Relaxed structures from a DFT study of these cases:
- MoCl5 adsorbed on a full inhibitor layer of iodoethane (bound by EtI → C2H4* + I* + ½ H2; 2.7 per nm²) on bare W(110)
- the reaction MoCl5 → MoCl5* (between the inhibitors) at a full inhibitor layer of iodoethane (bound by EtI → C2H4* + I* + ½ H2; 2.7 per nm²) on bare W(110)
- the reaction [I]* + MoCl5 → Cl* + [I]MoCl4* at a full inhibitor layer of iodoethane (bound by EtI → C2H4* + I* + ½ H2; 2.7 per nm²) on bare W(110)
- MoCl5 adsorbed on a full inhibitor layer of iodoethane (bound by EtI → C2H4* + I* + ½ H2; 2.7 per nm²), less one molecule per cell, on bare W(110)
- the reaction MoCl5 → MoCl4* + Cl* at a full inhibitor layer of iodoethane (bound by EtI → C2H4* + I* + ½ H2; 2.7 per nm²), less one molecule per cell, on bare W(110)

They can include metastable forms and reference structures, such as a clean host or a free molecule. Learned potentials proposed many of the starting structures, and made any amorphous part.

A slab (C8Cl5H16I4MoW84, net moment 1.9 μB), relaxed in r2SCAN+rVV10 with the first 42 atoms held:
118
Lattice="12.9382 0 0 -5.9863 11.47 0 0 0 27.5" pbc="T T F"
W 3.862 0.273 6
W 11.586 0.819 6
W 6.373 1.365 6
W 1.159 1.912 6
W 8.883 2.458 6
W 3.669 3.004 6
W -1.545 3.55 6
W 6.179 4.096 6
W 0.965 4.643 6
W 8.69 5.189 6
W 3.476 5.735 6
W -1.738 6.281 6
W 5.986 6.827 6
W 0.772 7.374 6
W 8.497 7.92 6
W 3.283 8.466 6
W -1.931 9.012 6
W 5.793 9.558 6
W 0.579 10.104 6
W -4.635 10.651 6
W 3.09 11.197 6
W 0 0 8.235
W 7.724 0.546 8.235
W 2.51 1.092 8.235
W 10.235 1.639 8.235
W 5.021 2.185 8.235
W -0.193 2.731 8.235
W 7.531 3.277 8.235
W 2.317 3.823 8.235
W 10.042 4.37 8.235
W 4.828 4.916 8.235
W -0.386 5.462 8.235
W 7.338 6.008 8.235
W 2.124 6.554 8.235
W -3.09 7.101 8.235
W 4.635 7.647 8.235
W -0.579 8.193 8.235
W 7.145 8.739 8.235
W 1.931 9.285 8.235
W -3.283 9.832 8.235
W 4.441 10.378 8.235
W -0.772 10.924 8.235
W 1.151 1.914 10.441
W 3.853 0.264 10.478
W 11.584 0.809 10.484
W 6.373 1.37 10.512
W 8.877 2.458 10.464
W 3.679 2.999 10.452
W -1.541 3.564 10.458
W 6.175 4.092 10.467
W 0.962 4.63 10.465
W 8.687 5.182 10.476
W 3.482 5.74 10.463
W -1.732 6.283 10.49
W 5.994 6.83 10.464
W 0.755 7.372 10.471
W 8.491 7.925 10.465
W 3.298 8.476 10.455
W -1.919 9.018 10.501
W 5.785 9.539 10.483
W 0.575 10.098 10.475
W -4.631 10.641 10.468
W 3.079 11.201 10.464
W 0.004 0.026 12.616
W 7.707 0.575 12.64
W 2.471 1.058 12.596
W 10.234 1.608 12.62
W 2.305 3.868 12.609
W 10.018 4.32 12.641
W 4.758 4.898 12.627
W 7.401 6.001 12.615
W 2.146 6.575 12.611
W -3.064 7.04 12.629
W 1.944 9.292 12.574
W 5.017 2.254 12.655
W -0.211 2.696 12.722
W -0.356 5.433 12.737
W 4.629 7.626 12.716
W -0.562 8.206 12.688
W 7.163 8.67 12.655
W -3.299 9.823 12.688
W 4.475 10.407 12.743
W 7.534 3.288 12.765
W -0.822 10.91 12.756
C 0.742 3.855 14.402
C 4.677 6.324 14.537
C 3.419 7.078 14.523
C 10.394 0.295 14.58
H 1.853 3.83 14.641
C 8.688 3.854 14.616
C 7.469 4.669 14.578
H 2.496 6.425 14.647
C 5.634 10.962 14.578
H 12.555 0.096 14.708
H 10.614 1.395 14.678
H 9.63 4.457 14.732
H 4.502 5.208 14.668
H 7.698 5.776 14.674
C 0 2.674 14.913
H 0.417 4.809 14.854
I 0.998 10.369 14.936
I 3.992 1.035 14.953
I -1.404 6.872 14.991
H 5.457 6.62 15.237
H 3.304 7.926 15.19
I -4.49 9.063 15.156
H 9.616 0.022 15.287
H 8.73 3.025 15.319
H 6.667 4.43 15.274
H 5.686 10.113 15.255
H 0.623 1.919 15.385
H -0.868 2.931 15.515
Cl 3.033 4.603 16.898
Cl 4.534 8.661 17.238
Cl 1.471 7.449 17.347
Cl 5.9 5.779 17.913
Mo 3.675 6.604 17.864
Cl 3.332 6.545 20.056

A slab (C8Cl5H16I4MoW84, net moment 1.9 μB), relaxed in r2SCAN+rVV10 with the first 42 atoms held:
118
Lattice="12.9382 0 0 -5.9863 11.47 0 0 0 27.5" pbc="T T F"
W 3.862 0.273 6
W 11.586 0.819 6
W 6.373 1.365 6
W 1.159 1.912 6
W 8.883 2.458 6
W 3.669 3.004 6
W -1.545 3.55 6
W 6.179 4.096 6
W 0.965 4.643 6
W 8.69 5.189 6
W 3.476 5.735 6
W -1.738 6.281 6
W 5.986 6.827 6
W 0.772 7.374 6
W 8.497 7.92 6
W 3.283 8.466 6
W -1.931 9.012 6
W 5.793 9.558 6
W 0.579 10.104 6
W -4.635 10.651 6
W 3.09 11.197 6
W 0 0 8.235
W 7.724 0.546 8.235
W 2.51 1.092 8.235
W 10.235 1.639 8.235
W 5.021 2.185 8.235
W -0.193 2.731 8.235
W 7.531 3.277 8.235
W 2.317 3.823 8.235
W 10.042 4.37 8.235
W 4.828 4.916 8.235
W -0.386 5.462 8.235
W 7.338 6.008 8.235
W 2.124 6.554 8.235
W -3.09 7.101 8.235
W 4.635 7.647 8.235
W -0.579 8.193 8.235
W 7.145 8.739 8.235
W 1.931 9.285 8.235
W -3.283 9.832 8.235
W 4.441 10.378 8.235
W -0.772 10.924 8.235
W 1.152 1.913 10.438
W 3.852 0.263 10.477
W 11.584 0.807 10.483
W 6.371 1.372 10.509
W 8.877 2.46 10.461
W 3.679 3 10.452
W -1.541 3.565 10.455
W 6.174 4.093 10.466
W 0.964 4.632 10.468
W 8.686 5.183 10.476
W 3.482 5.741 10.469
W -1.731 6.282 10.488
W 5.993 6.829 10.465
W 0.757 7.37 10.474
W 8.489 7.924 10.465
W 3.297 8.476 10.463
W -1.92 9.017 10.498
W 5.783 9.537 10.485
W 0.575 10.098 10.475
W -4.632 10.64 10.468
W 3.079 11.201 10.463
W 0.003 0.023 12.617
W 7.709 0.585 12.632
W 2.469 1.058 12.592
W 10.236 1.608 12.617
W 2.304 3.869 12.612
W 10.022 4.32 12.639
W 4.759 4.897 12.629
W 7.403 6.001 12.617
W 2.152 6.583 12.627
W -3.066 7.039 12.626
W 1.936 9.291 12.584
W 5.017 2.253 12.654
W -0.21 2.689 12.71
W -0.351 5.425 12.743
W 4.629 7.624 12.732
W -0.564 8.202 12.681
W 7.163 8.67 12.655
W -3.297 9.82 12.686
W 4.474 10.408 12.743
W 7.535 3.289 12.764
W -0.818 10.903 12.754
C 0.73 3.843 14.385
C 4.7 6.285 14.547
C 10.396 0.305 14.576
H 1.839 3.825 14.64
C 8.705 3.844 14.612
C 7.486 4.66 14.581
C 3.466 7.068 14.568
C 5.626 10.957 14.584
H 12.553 0.081 14.716
H 10.633 1.401 14.673
H 9.648 4.446 14.73
H 4.494 5.171 14.66
H 7.714 5.766 14.677
H 2.528 6.433 14.668
I 3.981 1.011 14.938
C 0.005 2.649 14.895
H 0.382 4.776 14.867
I 1.023 10.462 14.927
I -1.414 6.863 14.975
I -4.482 9.081 15.162
H 9.613 0.049 15.283
H 8.751 3.012 15.311
H 6.68 4.409 15.268
H 5.474 6.55 15.264
H 3.382 7.881 15.284
H 5.672 10.111 15.265
H 0.645 1.911 15.371
H -0.854 2.902 15.512
Cl 3.248 4.132 16.8
Cl 1.368 7.78 17.216
Cl 0.165 4.813 17.682
Mo 2.305 5.847 18.01
Cl 4.418 6.927 18.038
Cl 2.238 5.555 20.217

A slab (C8Cl5H16I4MoW84, net moment 1 μB), relaxed in r2SCAN+rVV10 with the first 42 atoms held:
118
Lattice="12.9382 0 0 -5.9863 11.47 0 0 0 27.5" pbc="T T F"
W 3.862 0.273 6
W 11.586 0.819 6
W 6.373 1.365 6
W 1.159 1.912 6
W 8.883 2.458 6
W 3.669 3.004 6
W -1.545 3.55 6
W 6.179 4.096 6
W 0.965 4.643 6
W 8.69 5.189 6
W 3.476 5.735 6
W -1.738 6.281 6
W 5.986 6.827 6
W 0.772 7.374 6
W 8.497 7.92 6
W 3.283 8.466 6
W -1.931 9.012 6
W 5.793 9.558 6
W 0.579 10.104 6
W -4.635 10.651 6
W 3.09 11.197 6
W 0 0 8.235
W 7.724 0.546 8.235
W 2.51 1.092 8.235
W 10.235 1.639 8.235
W 5.021 2.185 8.235
W -0.193 2.731 8.235
W 7.531 3.277 8.235
W 2.317 3.823 8.235
W 10.042 4.37 8.235
W 4.828 4.916 8.235
W -0.386 5.462 8.235
W 7.338 6.008 8.235
W 2.124 6.554 8.235
W -3.09 7.101 8.235
W 4.635 7.647 8.235
W -0.579 8.193 8.235
W 7.145 8.739 8.235
W 1.931 9.285 8.235
W -3.283 9.832 8.235
W 4.441 10.378 8.235
W -0.772 10.924 8.235
W 3.832 0.273 10.428
W 3.665 3.009 10.431
W 11.585 0.811 10.504
W 6.375 1.364 10.454
W 1.153 1.914 10.472
W 8.885 2.444 10.461
W -1.538 3.567 10.475
W 6.17 4.099 10.456
W 0.959 4.639 10.498
W 8.702 5.166 10.474
W 3.493 5.753 10.478
W -1.731 6.291 10.493
W 6.007 6.812 10.463
W 0.779 7.397 10.493
W 8.507 7.917 10.461
W 3.292 8.492 10.457
W -1.932 9.021 10.491
W 5.775 9.534 10.466
W 0.578 10.107 10.464
W -4.633 10.646 10.476
W 3.063 11.186 10.483
W 2.45 1.142 12.569
W 10.238 1.609 12.613
W 4.99 2.226 12.551
W 4.837 4.909 12.636
W 7.357 5.982 12.648
W 2.181 6.652 12.593
W -3.059 7.093 12.608
W 7.198 8.717 12.579
W -0.841 10.983 12.615
W 6.953 11.437 12.642
W 7.568 0.54 12.714
W 7.529 3.306 12.699
W 2.315 3.874 12.651
W 10.078 4.304 12.657
W -0.366 5.448 12.734
W -0.509 8.269 12.741
W 4.492 10.398 12.734
W -0.198 2.668 12.81
W 4.669 7.623 12.754
W 1.985 9.29 12.771
W -3.28 9.792 12.758
C 0.931 1.285 14.38
C 5.658 6.292 14.372
C 8.922 3.195 14.458
C 10.272 0.314 14.566
H 2 1.453 14.644
H 10.698 1.329 14.684
H 9.904 3.658 14.673
H 6.724 6.391 14.68
C 5.351 10.793 14.702
H 0.734 0.278 14.779
C 7.783 4.065 14.761
H 5.306 5.332 14.788
Cl -2.116 10.947 14.797
I 1.485 5.494 14.941
C 4.854 7.426 14.896
Mo 0.309 10.307 14.892
C 0.043 2.339 14.958
H 8.971 2.256 14.98
I -2.216 5.78 14.966
I 4.192 3.06 15.082
H 8.075 5.066 15.079
H 9.393 0.176 15.18
Cl 7.202 0.993 15.165
Cl -0.569 8.182 15.208
I 8.244 8.808 15.196
Cl 2.421 9.278 15.2
H 5.06 9.864 15.186
H 6.28 11.114 15.151
H 6.999 3.66 15.399
H 3.974 7.11 15.449
H 0.558 3.123 15.501
H 5.429 8.158 15.455
H -0.748 1.928 15.582
Cl 0.004 10.505 17.293

A slab (C8Cl5H16I4MoW84, net moment 1 μB), relaxed in r2SCAN+rVV10 with the first 42 atoms held:
118
Lattice="12.9382 0 0 -5.9863 11.47 0 0 0 27.5" pbc="T T F"
W 3.862 0.273 6
W 11.586 0.819 6
W 6.373 1.365 6
W 1.159 1.912 6
W 8.883 2.458 6
W 3.669 3.004 6
W -1.545 3.55 6
W 6.179 4.096 6
W 0.965 4.643 6
W 8.69 5.189 6
W 3.476 5.735 6
W -1.738 6.281 6
W 5.986 6.827 6
W 0.772 7.374 6
W 8.497 7.92 6
W 3.283 8.466 6
W -1.931 9.012 6
W 5.793 9.558 6
W 0.579 10.104 6
W -4.635 10.651 6
W 3.09 11.197 6
W 0 0 8.235
W 7.724 0.546 8.235
W 2.51 1.092 8.235
W 10.235 1.639 8.235
W 5.021 2.185 8.235
W -0.193 2.731 8.235
W 7.531 3.277 8.235
W 2.317 3.823 8.235
W 10.042 4.37 8.235
W 4.828 4.916 8.235
W -0.386 5.462 8.235
W 7.338 6.008 8.235
W 2.124 6.554 8.235
W -3.09 7.101 8.235
W 4.635 7.647 8.235
W -0.579 8.193 8.235
W 7.145 8.739 8.235
W 1.931 9.285 8.235
W -3.283 9.832 8.235
W 4.441 10.378 8.235
W -0.772 10.924 8.235
W 3.832 0.273 10.43
W 3.666 3.009 10.43
W 11.585 0.811 10.504
W 6.373 1.364 10.456
W 1.152 1.912 10.469
W 8.883 2.444 10.462
W -1.537 3.568 10.473
W 6.17 4.099 10.459
W 0.961 4.639 10.494
W 8.701 5.167 10.477
W 3.495 5.756 10.474
W -1.729 6.291 10.495
W 6.008 6.812 10.462
W 0.778 7.396 10.493
W 8.506 7.914 10.464
W 3.292 8.493 10.457
W -1.932 9.021 10.492
W 5.776 9.533 10.466
W 0.577 10.109 10.465
W -4.634 10.645 10.477
W 3.063 11.186 10.482
W 2.453 1.147 12.568
W 10.242 1.61 12.603
W 4.983 2.231 12.566
W 2.309 3.875 12.629
W 4.832 4.914 12.63
W 2.18 6.652 12.592
W -3.056 7.09 12.613
W 7.196 8.712 12.579
W -0.841 10.988 12.616
W 6.956 11.439 12.644
W 7.57 0.54 12.714
W 7.526 3.3 12.691
W 10.081 4.302 12.657
W -0.361 5.447 12.738
W 7.366 5.97 12.668
W -0.505 8.27 12.743
W 4.495 10.398 12.736
W -0.199 2.668 12.807
W 4.665 7.629 12.752
W 1.982 9.291 12.771
W -3.282 9.786 12.756
C 0.941 1.296 14.38
C 5.616 6.296 14.385
C 8.881 3.25 14.456
C 10.255 0.325 14.557
H 2.006 1.482 14.646
H 9.886 3.677 14.65
H 10.654 1.355 14.669
C 7.776 4.174 14.718
H 6.671 6.387 14.712
C 5.347 10.821 14.707
H 0.759 0.283 14.773
H 5.244 5.338 14.791
Cl -2.132 10.934 14.79
I 1.515 5.471 14.938
C 4.82 7.44 14.893
Mo 0.303 10.317 14.892
C 0.033 2.333 14.955
H 8.905 2.33 15.012
H 8.112 5.172 15.011
I -2.175 5.769 14.964
I 4.25 3.01 15.142
H 6.274 11.17 15.138
H 9.376 0.177 15.167
Cl 7.209 0.999 15.164
Cl -0.559 8.185 15.211
I 8.235 8.781 15.195
Cl 2.416 9.29 15.198
H 5.074 9.9 15.215
H 6.971 3.827 15.365
H 3.927 7.143 15.434
H 0.53 3.124 15.504
H 5.4 8.166 15.453
H -0.757 1.907 15.57
Cl -0.014 10.52 17.289

A slab (C8Cl5H16I4MoW84, net moment 2.2 μB), relaxed in r2SCAN+rVV10 with the first 42 atoms held:
118
Lattice="12.9382 0 0 -5.9863 11.47 0 0 0 27.5" pbc="T T F"
W 3.862 0.273 6
W 11.586 0.819 6
W 6.373 1.365 6
W 1.159 1.912 6
W 8.883 2.458 6
W 3.669 3.004 6
W -1.545 3.55 6
W 6.179 4.096 6
W 0.965 4.643 6
W 8.69 5.189 6
W 3.476 5.735 6
W -1.738 6.281 6
W 5.986 6.827 6
W 0.772 7.374 6
W 8.497 7.92 6
W 3.283 8.466 6
W -1.931 9.012 6
W 5.793 9.558 6
W 0.579 10.104 6
W -4.635 10.651 6
W 3.09 11.197 6
W 0 0 8.235
W 7.724 0.546 8.235
W 2.51 1.092 8.235
W 10.235 1.639 8.235
W 5.021 2.185 8.235
W -0.193 2.731 8.235
W 7.531 3.277 8.235
W 2.317 3.823 8.235
W 10.042 4.37 8.235
W 4.828 4.916 8.235
W -0.386 5.462 8.235
W 7.338 6.008 8.235
W 2.124 6.554 8.235
W -3.09 7.101 8.235
W 4.635 7.647 8.235
W -0.579 8.193 8.235
W 7.145 8.739 8.235
W 1.931 9.285 8.235
W -3.283 9.832 8.235
W 4.441 10.378 8.235
W -0.772 10.924 8.235
W 3.846 0.265 10.499
W 11.597 0.822 10.489
W 6.385 1.367 10.467
W 1.162 1.915 10.466
W 8.888 2.456 10.453
W 3.669 3.005 10.451
W -1.538 3.569 10.467
W 6.171 4.097 10.476
W 0.939 4.638 10.476
W 8.684 5.178 10.478
W 3.477 5.746 10.486
W -1.726 6.28 10.471
W 5.983 6.822 10.466
W 0.76 7.365 10.47
W 8.497 7.917 10.452
W 3.284 8.485 10.464
W -1.934 9.026 10.489
W 5.78 9.545 10.458
W 0.575 10.096 10.474
W -4.619 10.654 10.481
W 3.086 11.2 10.454
W 0.002 0.022 12.623
W 7.709 0.588 12.598
W 10.257 1.617 12.614
W 5.046 2.225 12.585
W 2.363 3.826 12.571
W 10.015 4.367 12.641
W 7.36 5.983 12.619
W 2.136 6.546 12.628
W -3.099 7.069 12.602
W -0.558 8.166 12.639
W 7.142 8.707 12.571
W 1.922 9.293 12.589
W 2.51 1.098 12.684
W 4.799 4.946 12.68
W 4.598 7.626 12.737
W -3.313 9.771 12.693
W 4.477 10.402 12.72
W -0.772 10.919 12.728
W -0.214 2.73 12.786
W 7.561 3.294 12.753
W -0.376 5.401 12.803
C 10.407 0.204 14.57
C 8.762 3.849 14.603
C 7.459 4.537 14.615
C 3.35 7.174 14.592
C 5.664 10.9 14.568
Cl -2.551 11.096 14.616
H 12.588 0.037 14.698
H 10.563 1.314 14.662
H 9.615 4.577 14.723
H 2.518 6.425 14.722
C 4.679 6.543 14.662
C -0.19 3.913 14.814
H 7.529 5.63 14.794
H 4.676 5.473 14.924
C -0.082 2.448 14.961
I 3.703 3.013 14.967
I 8.537 8.197 14.991
I 1.022 10.683 14.954
H 0.687 4.45 15.168
I -0.604 7.172 15.227
H 3.153 8.037 15.224
H 5.733 10.047 15.241
H 0.885 2.092 15.305
H 8.892 3.01 15.282
H 6.683 4.14 15.268
H -1.103 4.297 15.258
H 5.45 7.033 15.257
H 3.65 11.38 15.274
H -0.882 1.989 15.534
Cl 6.81 2.097 17.173
Cl 2.988 10.333 17.88
Cl -0.908 10.28 17.956
Mo 1.014 11.466 18.021
Cl 7.069 0.506 20.223

A slab (C8ClH16I3W84), relaxed in r2SCAN+rVV10 with the first 42 atoms held:
112
Lattice="12.9382 0 0 -5.9863 11.47 0 0 0 27.5" pbc="T T F"
W 3.862 0.273 6
W 11.586 0.819 6
W 6.373 1.365 6
W 1.159 1.912 6
W 8.883 2.458 6
W 3.669 3.004 6
W -1.545 3.55 6
W 6.179 4.096 6
W 0.965 4.643 6
W 8.69 5.189 6
W 3.476 5.735 6
W -1.738 6.281 6
W 5.986 6.827 6
W 0.772 7.374 6
W 8.497 7.92 6
W 3.283 8.466 6
W -1.931 9.012 6
W 5.793 9.558 6
W 0.579 10.104 6
W -4.635 10.651 6
W 3.09 11.197 6
W 0 0 8.235
W 7.724 0.546 8.235
W 2.51 1.092 8.235
W 10.235 1.639 8.235
W 5.021 2.185 8.235
W -0.193 2.731 8.235
W 7.531 3.277 8.235
W 2.317 3.823 8.235
W 10.042 4.37 8.235
W 4.828 4.916 8.235
W -0.386 5.462 8.235
W 7.338 6.008 8.235
W 2.124 6.554 8.235
W -3.09 7.101 8.235
W 4.635 7.647 8.235
W -0.579 8.193 8.235
W 7.145 8.739 8.235
W 1.931 9.285 8.235
W -3.283 9.832 8.235
W 4.441 10.378 8.235
W -0.772 10.924 8.235
W 3.08 11.199 10.447
W 3.859 0.26 10.499
W 11.587 0.818 10.49
W 6.389 1.365 10.48
W 1.156 1.903 10.48
W 8.886 2.464 10.452
W 3.673 3.002 10.455
W -1.54 3.57 10.463
W 6.178 4.088 10.466
W 0.943 4.635 10.486
W 8.684 5.186 10.475
W 3.475 5.742 10.471
W -1.73 6.28 10.469
W 5.991 6.831 10.46
W 0.761 7.358 10.469
W 8.506 7.932 10.471
W 3.285 8.482 10.469
W -1.937 9.028 10.491
W 5.779 9.548 10.466
W 0.581 10.092 10.458
W -4.634 10.649 10.481
W 7.693 0.516 12.593
W 2.445 1.074 12.624
W 10.231 1.631 12.585
W 5.019 2.194 12.643
W 2.369 3.833 12.605
W 10.01 4.39 12.63
W 4.809 4.936 12.605
W 7.367 5.993 12.612
W 2.159 6.519 12.623
W -3.092 7.087 12.614
W -0.53 8.169 12.618
W 7.148 8.718 12.588
W 1.935 9.296 12.576
W 12.913 0.026 12.662
W 7.536 3.292 12.742
W 4.609 7.623 12.743
W 4.453 10.396 12.727
W -0.744 10.936 12.689
W -0.261 2.74 12.786
W -0.382 5.41 12.807
W -3.264 9.834 12.779
C 10.218 0.238 14.551
H 10.375 1.344 14.649
C 8.743 3.824 14.587
C 7.457 4.539 14.604
C 4.705 6.339 14.585
C 3.424 7.065 14.583
C 5.487 10.937 14.616
H 9.621 4.529 14.695
H 4.58 5.232 14.717
H 2.546 6.366 14.692
H 12.389 0.085 14.779
C -0.205 3.937 14.802
H 7.561 5.636 14.753
Cl -1.818 10.552 14.829
I 3.35 2.47 14.948
C -0.267 2.466 14.961
I 8.57 8.261 14.999
H -1.079 4.419 15.229
H 0.715 4.378 15.177
I -0.367 7.224 15.222
H 3.41 11.419 15.205
H 8.87 2.988 15.269
H 6.671 4.178 15.265
H 5.493 6.677 15.256
H 3.291 7.898 15.271
H 5.532 10.08 15.285
H 0.638 2.012 15.353
H 11.805 2.113 15.51

A molecule (Cl4IMo, net moment 1 μB), relaxed in r2SCAN+rVV10:
6
Cl4IMo
I -0.362 -0.334 -2.576
Mo 0.049 -0.016 0.049
Cl -1.895 -1.067 0.438
Cl 0.059 2.207 -0.261
Cl 0.202 0.377 2.321
Cl 1.947 -1.167 0.029

A slab (C6Cl5H12I3MoW84, net moment 0.9 μB), relaxed in r2SCAN+rVV10 with the first 42 atoms held:
111
Lattice="12.9382 0 0 -5.9863 11.47 0 0 0 25" pbc="T T F"
W 3.862 0.273 6
W 11.586 0.819 6
W 6.373 1.365 6
W 1.159 1.912 6
W 8.883 2.458 6
W 3.669 3.004 6
W -1.545 3.55 6
W 6.179 4.096 6
W 0.965 4.643 6
W 8.69 5.189 6
W 3.476 5.735 6
W -1.738 6.281 6
W 5.986 6.827 6
W 0.772 7.374 6
W 8.497 7.92 6
W 3.283 8.466 6
W -1.931 9.012 6
W 5.793 9.558 6
W 0.579 10.104 6
W -4.635 10.651 6
W 3.09 11.197 6
W 0 0 8.235
W 7.724 0.546 8.235
W 2.51 1.092 8.235
W 10.235 1.639 8.235
W 5.021 2.185 8.235
W -0.193 2.731 8.235
W 7.531 3.277 8.235
W 2.317 3.823 8.235
W 10.042 4.37 8.235
W 4.828 4.916 8.235
W -0.386 5.462 8.235
W 7.338 6.008 8.235
W 2.124 6.554 8.235
W -3.09 7.101 8.235
W 4.635 7.647 8.235
W -0.579 8.193 8.235
W 7.145 8.739 8.235
W 1.931 9.285 8.235
W -3.283 9.832 8.235
W 4.441 10.378 8.235
W -0.772 10.924 8.235
W -1.746 6.278 10.438
W 3.292 8.481 10.447
W 3.851 0.266 10.48
W 11.59 0.81 10.48
W 6.375 1.372 10.51
W 1.153 1.92 10.463
W 8.895 2.473 10.475
W 3.67 3.003 10.47
W -1.542 3.557 10.482
W 6.176 4.104 10.465
W 0.959 4.624 10.479
W 8.68 5.17 10.492
W 3.47 5.736 10.484
W 5.993 6.82 10.46
W 0.762 7.385 10.451
W 8.488 7.911 10.469
W -1.928 9.03 10.482
W 5.781 9.535 10.457
W 0.57 10.105 10.47
W -4.63 10.639 10.468
W 3.078 11.207 10.459
W 7.726 0.577 12.632
W 2.474 1.055 12.599
W 10.254 1.604 12.62
W 5.006 2.241 12.646
W 4.774 4.908 12.625
W -0.408 5.502 12.63
W 2.125 6.58 12.591
W -3.119 7.075 12.565
W 7.139 8.644 12.595
W 1.93 9.302 12.566
W 6.965 11.439 12.613
W -0.149 2.672 12.74
W 2.309 3.861 12.749
W 7.385 5.917 12.692
W 4.62 7.612 12.716
W -0.573 8.181 12.678
W -3.282 9.81 12.684
W 4.475 10.392 12.707
W -0.798 10.882 12.749
W 7.502 3.27 12.788
W 10.102 4.329 12.768
C 10.428 0.168 14.584
C 4.617 6.409 14.588
C 3.389 7.204 14.562
C 5.642 10.795 14.567
H 10.629 1.259 14.729
C 7.257 4.611 14.714
H 4.431 5.318 14.736
H 2.454 6.613 14.722
H 6.618 11.31 14.734
I 3.965 0.928 14.934
Mo -0.034 4.482 14.935
Cl -0.476 7.019 14.925
I 1.038 10.466 14.948
C 7.436 3.143 14.951
I -4.17 8.368 14.967
H 6.305 4.934 15.112
H 8.077 5.209 15.119
Cl -0.075 2.144 15.214
Cl 2.362 4.096 15.2
Cl 10.426 4.409 15.189
H 3.332 8.08 15.202
H 5.653 9.911 15.203
H 5.42 6.726 15.253
H 3.643 11.352 15.262
H 6.591 2.667 15.442
H 8.378 2.852 15.405
Cl -0.062 4.842 17.319

A slab (C6Cl5H12I3MoW84, net moment 0.9 μB), relaxed in r2SCAN+rVV10 with the first 42 atoms held:
111
Lattice="12.9382 0 0 -5.9863 11.47 0 0 0 25" pbc="T T F"
W 3.862 0.273 6
W 11.586 0.819 6
W 6.373 1.365 6
W 1.159 1.912 6
W 8.883 2.458 6
W 3.669 3.004 6
W -1.545 3.55 6
W 6.179 4.096 6
W 0.965 4.643 6
W 8.69 5.189 6
W 3.476 5.735 6
W -1.738 6.281 6
W 5.986 6.827 6
W 0.772 7.374 6
W 8.497 7.92 6
W 3.283 8.466 6
W -1.931 9.012 6
W 5.793 9.558 6
W 0.579 10.104 6
W -4.635 10.651 6
W 3.09 11.197 6
W 0 0 8.235
W 7.724 0.546 8.235
W 2.51 1.092 8.235
W 10.235 1.639 8.235
W 5.021 2.185 8.235
W -0.193 2.731 8.235
W 7.531 3.277 8.235
W 2.317 3.823 8.235
W 10.042 4.37 8.235
W 4.828 4.916 8.235
W -0.386 5.462 8.235
W 7.338 6.008 8.235
W 2.124 6.554 8.235
W -3.09 7.101 8.235
W 4.635 7.647 8.235
W -0.579 8.193 8.235
W 7.145 8.739 8.235
W 1.931 9.285 8.235
W -3.283 9.832 8.235
W 4.441 10.378 8.235
W -0.772 10.924 8.235
W -1.731 6.279 10.448
W 8.503 7.921 10.444
W 3.09 11.195 10.429
W 3.869 0.272 10.48
W 11.573 0.801 10.473
W 6.378 1.385 10.485
W 1.17 1.925 10.481
W 8.876 2.458 10.475
W 3.647 2.993 10.463
W -1.547 3.568 10.453
W 6.177 4.092 10.48
W 0.947 4.628 10.482
W 8.68 5.183 10.482
W 3.471 5.727 10.482
W 5.992 6.833 10.452
W 0.757 7.354 10.475
W 3.285 8.487 10.468
W -1.926 9.022 10.479
W 5.798 9.539 10.479
W 0.582 10.11 10.486
W -4.624 10.662 10.481
W 7.783 0.561 12.606
W 10.23 1.588 12.631
W 4.999 2.177 12.592
W -0.254 2.74 12.64
W 10.02 4.434 12.588
W 4.814 4.911 12.611
W 7.361 6.038 12.595
W 2.127 6.516 12.591
W -3.104 7.106 12.638
W -0.58 8.136 12.612
W 7.115 8.727 12.648
W 1.926 9.344 12.642
W -3.244 9.846 12.64
W -5.983 11.463 12.575
W 4.605 7.59 12.703
W -0.751 10.905 12.697
W 2.491 1.061 12.787
W 7.558 3.334 12.848
W 2.356 3.787 12.759
W -0.378 5.454 12.808
W 4.428 10.358 12.774
C 6.165 10.196 14.349
C 3.373 7.086 14.545
C 8.804 4.032 14.606
H 9.718 4.699 14.64
C 7.544 4.781 14.606
H 7.699 5.899 14.642
C 4.689 6.442 14.591
H 2.514 6.376 14.679
H 6.707 9.266 14.683
H 6.772 11.056 14.725
H 4.689 5.346 14.767
I 6.409 1.501 14.917
Cl 11.36 2.07 14.874
Mo 0.833 2.893 14.945
C 4.773 10.221 14.901
I 0.322 9.187 15.032
I -3.47 8.442 15.123
Cl 2.172 0.843 15.199
Cl 2.901 3.962 15.238
Cl -0.26 5.186 15.217
H 5.453 6.873 15.239
H 3.199 7.942 15.19
H 8.945 3.249 15.346
H 6.795 4.529 15.355
H 4.49 9.326 15.445
H 4.538 11.114 15.475
Cl 0.487 2.771 17.324
